Relaxed structures from a DFT study of the reaction AsH2C(CH3)3(g) → AsHC(CH3)3* + H* (dissociative adsorption) at the two atoms of one dimer (bare Ge and bare Ge) on clean Ge(001)-2×1

They can include metastable forms and reference structures, such as a clean host or a free molecule. Learned potentials proposed many of the starting structures, and made any amorphous part.

A slab (AsC4Ge112H43), relaxed in r2SCAN+rVV10 with the first 64 atoms held:
160
Lattice="16.001 0 0 0 16.001 0 0 0 27.5" pbc="T T F"
H 2 0.829 6
H 6 0.829 6
H 10.001 0.829 6
H 14.001 0.829 6
H 2 3.171 6
H 6 3.171 6
H 10.001 3.171 6
H 14.001 3.171 6
H 2 4.829 6
H 6 4.829 6
H 10.001 4.829 6
H 14.001 4.829 6
H 2 7.171 6
H 6 7.171 6
H 10.001 7.171 6
H 14.001 7.171 6
H 2 8.83 6
H 6 8.83 6
H 10.001 8.83 6
H 14.001 8.83 6
H 2 11.172 6
H 6 11.172 6
H 10.001 11.172 6
H 14.001 11.172 6
H 2 12.83 6
H 6 12.83 6
H 10.001 12.83 6
H 14.001 12.83 6
H 2 15.172 6
H 6 15.172 6
H 10.001 15.172 6
H 14.001 15.172 6
Ge 2 2 7
Ge 6 2 7
Ge 10.001 2 7
Ge 14.001 2 7
Ge 2 6 7
Ge 6 6 7
Ge 10.001 6 7
Ge 14.001 6 7
Ge 2 10.001 7
Ge 6 10.001 7
Ge 10.001 10.001 7
Ge 14.001 10.001 7
Ge 2 14.001 7
Ge 6 14.001 7
Ge 10.001 14.001 7
Ge 14.001 14.001 7
Ge 0 2 8.414
Ge 4 2 8.414
Ge 8.001 2 8.414
Ge 12.001 2 8.414
Ge 0 6 8.414
Ge 4 6 8.414
Ge 8.001 6 8.414
Ge 12.001 6 8.414
Ge 0 10.001 8.414
Ge 4 10.001 8.414
Ge 8.001 10.001 8.414
Ge 12.001 10.001 8.414
Ge 0 14.001 8.414
Ge 4 14.001 8.414
Ge 8.001 14.001 8.414
Ge 12.001 14.001 8.414
Ge 4.065 -0.001 9.823
Ge 7.989 0 9.823
Ge 12.065 -0.001 9.821
Ge 15.987 0 9.825
Ge 4.014 4 9.825
Ge 7.944 4.001 9.827
Ge 12.014 3.998 9.822
Ge 15.934 4.002 9.827
Ge 4.063 7.999 9.823
Ge 7.989 8 9.823
Ge 12.058 7.999 9.822
Ge 15.983 8.001 9.826
Ge 4.014 12.001 9.824
Ge 7.945 12.001 9.825
Ge 12.018 12.005 9.818
Ge 15.934 12 9.825
Ge 2.034 0.001 11.143
Ge 10.035 -0.001 11.14
Ge 1.967 4.002 11.146
Ge 2.031 8 11.142
Ge 10.031 7.997 11.146
Ge 1.966 12.001 11.142
Ge 9.983 12.003 11.142
Ge 9.978 4.005 11.15
Ge 6.032 -0.001 11.327
Ge 14.03 -0.001 11.329
Ge 5.971 4.003 11.329
Ge 13.964 4.005 11.333
Ge 6.029 7.999 11.327
Ge 14.023 8.002 11.329
Ge 5.972 12 11.326
Ge 13.965 11.998 11.333
Ge 1.999 2.001 12.535
Ge 10.009 1.995 12.527
Ge 1.993 6.004 12.538
Ge 9.981 5.997 12.534
Ge 1.991 10 12.532
Ge 9.999 10.008 12.514
Ge 1.997 14.001 12.532
Ge 10.002 14.004 12.53
Ge 6 2 12.785
Ge 13.996 1.999 12.787
Ge 6.001 6 12.795
Ge 13.971 6.007 12.798
Ge 6.004 10 12.784
Ge 13.971 9.997 12.796
Ge 6 14 12.788
Ge 13.992 14 12.792
Ge 3.915 1.878 14.127
Ge 11.915 1.862 14.129
Ge 0.082 2.126 14.125
Ge 8.091 2.111 14.113
Ge 0.069 5.867 14.124
Ge 8.102 5.875 14.103
Ge 3.912 6.137 14.131
Ge 11.882 6.156 14.143
Ge 11.881 9.849 14.141
Ge 3.912 9.885 14.117
Ge 0.069 10.134 14.119
Ge 8.118 10.113 14.065
Ge 0.082 13.872 14.125
Ge 8.086 13.865 14.125
Ge 3.914 14.138 14.126
Ge 11.905 14.129 14.135
Ge 0.984 -0.001 14.914
Ge 3.013 4.007 14.917
Ge 11.017 4.001 14.882
Ge 0.955 8.002 14.91
Ge 3.01 12.011 14.911
Ge 10.996 11.994 14.897
Ge 8.988 15.99 14.92
Ge 8.845 7.996 15.13
Ge 3.375 0.006 15.738
Ge 0.619 3.999 15.736
Ge 8.645 3.987 15.689
Ge 3.345 8.018 15.718
Ge 0.619 12 15.735
Ge 8.614 11.975 15.7
Ge 11.38 15.999 15.748
Ge 11.35 8.002 15.807
H 6.088 8.827 16.804
H 6.569 5.432 17.094
As 7.453 8.31 17.191
H 5.148 6.382 17.587
C 6.082 5.932 17.934
H 7.937 9.485 17.999
H 8.821 5.83 18.259
C 6.993 6.966 18.587
H 5.834 5.164 18.673
C 8.299 6.345 19.068
H 5.359 8.188 19.351
H 8.97 7.091 19.5
C 6.268 7.701 19.708
H 8.077 5.605 19.841
H 6.904 8.448 20.185
H 5.976 6.973 20.471

A slab (AsC4Ge112H43), relaxed in r2SCAN+rVV10 with the first 64 atoms held:
160
Lattice="16.001 0 0 0 16.001 0 0 0 27.5" pbc="T T F"
H 2 0.829 6
H 6 0.829 6
H 10.001 0.829 6
H 14.001 0.829 6
H 2 3.171 6
H 6 3.171 6
H 10.001 3.171 6
H 14.001 3.171 6
H 2 4.829 6
H 6 4.829 6
H 10.001 4.829 6
H 14.001 4.829 6
H 2 7.171 6
H 6 7.171 6
H 10.001 7.171 6
H 14.001 7.171 6
H 2 8.83 6
H 6 8.83 6
H 10.001 8.83 6
H 14.001 8.83 6
H 2 11.172 6
H 6 11.172 6
H 10.001 11.172 6
H 14.001 11.172 6
H 2 12.83 6
H 6 12.83 6
H 10.001 12.83 6
H 14.001 12.83 6
H 2 15.172 6
H 6 15.172 6
H 10.001 15.172 6
H 14.001 15.172 6
Ge 2 2 7
Ge 6 2 7
Ge 10.001 2 7
Ge 14.001 2 7
Ge 2 6 7
Ge 6 6 7
Ge 10.001 6 7
Ge 14.001 6 7
Ge 2 10.001 7
Ge 6 10.001 7
Ge 10.001 10.001 7
Ge 14.001 10.001 7
Ge 2 14.001 7
Ge 6 14.001 7
Ge 10.001 14.001 7
Ge 14.001 14.001 7
Ge 0 2 8.414
Ge 4 2 8.414
Ge 8.001 2 8.414
Ge 12.001 2 8.414
Ge 0 6 8.414
Ge 4 6 8.414
Ge 8.001 6 8.414
Ge 12.001 6 8.414
Ge 0 10.001 8.414
Ge 4 10.001 8.414
Ge 8.001 10.001 8.414
Ge 12.001 10.001 8.414
Ge 0 14.001 8.414
Ge 4 14.001 8.414
Ge 8.001 14.001 8.414
Ge 12.001 14.001 8.414
Ge 4.065 0 9.825
Ge 7.988 0 9.825
Ge 12.061 0 9.824
Ge 15.987 0 9.825
Ge 4.019 4.001 9.827
Ge 7.941 4 9.826
Ge 12.013 3.996 9.818
Ge 15.939 3.998 9.819
Ge 4.065 8 9.828
Ge 7.988 8.001 9.826
Ge 12.053 8 9.825
Ge 15.986 8.001 9.823
Ge 4.02 12 9.827
Ge 7.942 12.001 9.826
Ge 12.014 12.005 9.817
Ge 15.939 12.003 9.819
Ge 2.033 0.001 11.145
Ge 1.969 3.999 11.138
Ge 9.976 3.999 11.143
Ge 2.031 8.002 11.143
Ge 1.969 12.004 11.139
Ge 9.978 11.998 11.141
Ge 10.03 -0.001 11.15
Ge 10.026 8 11.156
Ge 6.033 0 11.333
Ge 14.028 0 11.329
Ge 5.976 4.008 11.34
Ge 13.969 3.993 11.315
Ge 6.033 8.001 11.337
Ge 14.025 8.001 11.32
Ge 5.977 11.995 11.339
Ge 13.969 12.009 11.315
Ge 1.999 2.002 12.532
Ge 9.999 2 12.536
Ge 1.989 5.997 12.528
Ge 9.98 5.987 12.528
Ge 1.99 10.006 12.529
Ge 9.98 10.012 12.528
Ge 2.001 14 12.533
Ge 10 13.996 12.531
Ge 6.002 2.003 12.795
Ge 13.996 2 12.786
Ge 6.01 6.007 12.813
Ge 13.983 5.989 12.765
Ge 6.011 9.995 12.811
Ge 13.982 10.012 12.764
Ge 6.004 14 12.796
Ge 13.996 14.002 12.788
Ge 3.911 1.875 14.129
Ge 11.91 1.875 14.131
Ge 0.083 2.125 14.122
Ge 8.088 2.132 14.138
Ge 0.06 5.851 14.106
Ge 8.12 5.879 14.13
Ge 3.9 6.128 14.124
Ge 11.904 6.13 14.1
Ge 3.901 9.876 14.123
Ge 11.904 9.874 14.101
Ge 0.059 10.145 14.106
Ge 8.12 10.124 14.128
Ge 0.083 13.87 14.125
Ge 8.093 13.872 14.133
Ge 3.913 14.129 14.13
Ge 11.909 14.13 14.129
Ge 8.996 0.003 14.918
Ge 3.005 4.001 14.918
Ge 11.012 4.007 14.907
Ge 0.921 7.998 14.86
Ge 3.006 12.003 14.918
Ge 11.013 11.998 14.908
Ge 0.985 15.998 14.913
Ge 8.933 8.002 15.117
Ge 3.373 0.001 15.739
Ge 11.384 0.002 15.739
Ge 0.611 3.998 15.735
Ge 8.63 4.007 15.738
Ge 3.277 8.003 15.694
Ge 11.442 8.002 15.716
Ge 0.611 11.997 15.735
Ge 8.629 11.998 15.737
H 5.849 9.307 16.829
H 5.844 6.703 16.867
As 8.416 8.009 17.559
C 5.933 9.291 17.918
C 5.923 6.755 17.956
H 9.111 6.86 18.238
H 9.127 9.153 18.227
H 6.465 10.192 18.234
H 6.444 5.86 18.305
H 4.918 9.331 18.323
H 4.906 6.738 18.357
C 6.626 8.027 18.414
C 6.804 8.049 19.926
H 7.335 7.166 20.287
H 7.34 8.94 20.26
H 5.816 8.059 20.397

A slab (AsC4Ge112H43), relaxed in r2SCAN+rVV10 with the first 64 atoms held:
160
Lattice="16.001 0 0 0 16.001 0 0 0 27.5" pbc="T T F"
H 2 0.829 6
H 6 0.829 6
H 10.001 0.829 6
H 14.001 0.829 6
H 2 3.171 6
H 6 3.171 6
H 10.001 3.171 6
H 14.001 3.171 6
H 2 4.829 6
H 6 4.829 6
H 10.001 4.829 6
H 14.001 4.829 6
H 2 7.171 6
H 6 7.171 6
H 10.001 7.171 6
H 14.001 7.171 6
H 2 8.83 6
H 6 8.83 6
H 10.001 8.83 6
H 14.001 8.83 6
H 2 11.172 6
H 6 11.172 6
H 10.001 11.172 6
H 14.001 11.172 6
H 2 12.83 6
H 6 12.83 6
H 10.001 12.83 6
H 14.001 12.83 6
H 2 15.172 6
H 6 15.172 6
H 10.001 15.172 6
H 14.001 15.172 6
Ge 2 2 7
Ge 6 2 7
Ge 10.001 2 7
Ge 14.001 2 7
Ge 2 6 7
Ge 6 6 7
Ge 10.001 6 7
Ge 14.001 6 7
Ge 2 10.001 7
Ge 6 10.001 7
Ge 10.001 10.001 7
Ge 14.001 10.001 7
Ge 2 14.001 7
Ge 6 14.001 7
Ge 10.001 14.001 7
Ge 14.001 14.001 7
Ge 0 2 8.414
Ge 4 2 8.414
Ge 8.001 2 8.414
Ge 12.001 2 8.414
Ge 0 6 8.414
Ge 4 6 8.414
Ge 8.001 6 8.414
Ge 12.001 6 8.414
Ge 0 10.001 8.414
Ge 4 10.001 8.414
Ge 8.001 10.001 8.414
Ge 12.001 10.001 8.414
Ge 0 14.001 8.414
Ge 4 14.001 8.414
Ge 8.001 14.001 8.414
Ge 12.001 14.001 8.414
Ge 4.064 0 9.824
Ge 7.989 0 9.824
Ge 12.061 0 9.825
Ge 15.984 0 9.826
Ge 4.014 4 9.825
Ge 7.943 4 9.824
Ge 12.018 3.996 9.819
Ge 15.935 4.001 9.825
Ge 4.063 8 9.823
Ge 7.989 8.001 9.823
Ge 12.06 8 9.822
Ge 15.984 8.001 9.826
Ge 4.014 12.001 9.824
Ge 7.943 12.001 9.825
Ge 12.019 12.005 9.819
Ge 15.936 12.001 9.825
Ge 2.031 0.001 11.142
Ge 1.966 4.001 11.144
Ge 9.98 3.997 11.14
Ge 2.031 8.002 11.142
Ge 10.032 8.001 11.144
Ge 1.967 12 11.144
Ge 9.981 12.004 11.139
Ge 10.03 0 11.151
Ge 6.032 -0.001 11.33
Ge 14.026 0 11.333
Ge 5.972 4.001 11.327
Ge 13.967 4.003 11.332
Ge 6.03 8 11.326
Ge 14.025 8.001 11.329
Ge 5.972 12 11.327
Ge 13.968 11.999 11.332
Ge 1.996 2.001 12.533
Ge 9.996 2.001 12.538
Ge 1.994 6.003 12.532
Ge 9.991 5.99 12.514
Ge 1.996 9.999 12.536
Ge 9.993 10.012 12.515
Ge 1.997 14.001 12.531
Ge 9.997 14 12.535
Ge 5.999 2.001 12.788
Ge 13.99 2.002 12.793
Ge 6.004 6 12.787
Ge 13.98 6.003 12.794
Ge 6.004 10 12.786
Ge 13.98 9.998 12.793
Ge 6 13.999 12.79
Ge 13.991 14 12.795
Ge 3.913 1.87 14.125
Ge 11.903 1.874 14.138
Ge 0.08 2.128 14.127
Ge 8.08 2.131 14.133
Ge 0.076 5.869 14.125
Ge 8.115 5.879 14.077
Ge 3.913 6.125 14.12
Ge 11.885 6.145 14.127
Ge 3.917 9.872 14.124
Ge 11.887 9.859 14.128
Ge 0.076 10.129 14.125
Ge 8.116 10.12 14.076
Ge 0.083 13.871 14.126
Ge 8.083 13.867 14.133
Ge 3.911 14.129 14.124
Ge 11.903 14.129 14.137
Ge 0.983 -0.001 14.913
Ge 8.982 -0.001 14.922
Ge 3.012 3.998 14.912
Ge 10.998 4.009 14.905
Ge 0.974 7.999 14.916
Ge 3.013 11.999 14.912
Ge 10.998 11.994 14.905
Ge 8.854 8 15.105
Ge 3.375 -0.001 15.736
Ge 11.371 0.001 15.745
Ge 0.622 3.999 15.737
Ge 8.61 4.026 15.712
Ge 3.368 7.998 15.726
Ge 0.623 11.999 15.736
Ge 8.612 11.973 15.714
Ge 11.363 8.001 15.768
As 7.554 8.015 17.239
H 6.56 6.889 17.337
H 6.614 9.185 17.346
H 10.05 6.707 18.295
H 10.075 9.241 18.322
H 8.672 5.812 18.962
C 8.439 7.982 19.018
H 8.72 10.147 19.02
C 9.281 6.712 19.072
C 9.309 9.231 19.102
H 9.786 6.661 20.041
H 6.717 7.101 20.023
H 6.73 8.873 20.036
C 7.357 7.982 20.09
H 9.819 9.244 20.07
H 7.836 7.972 21.075
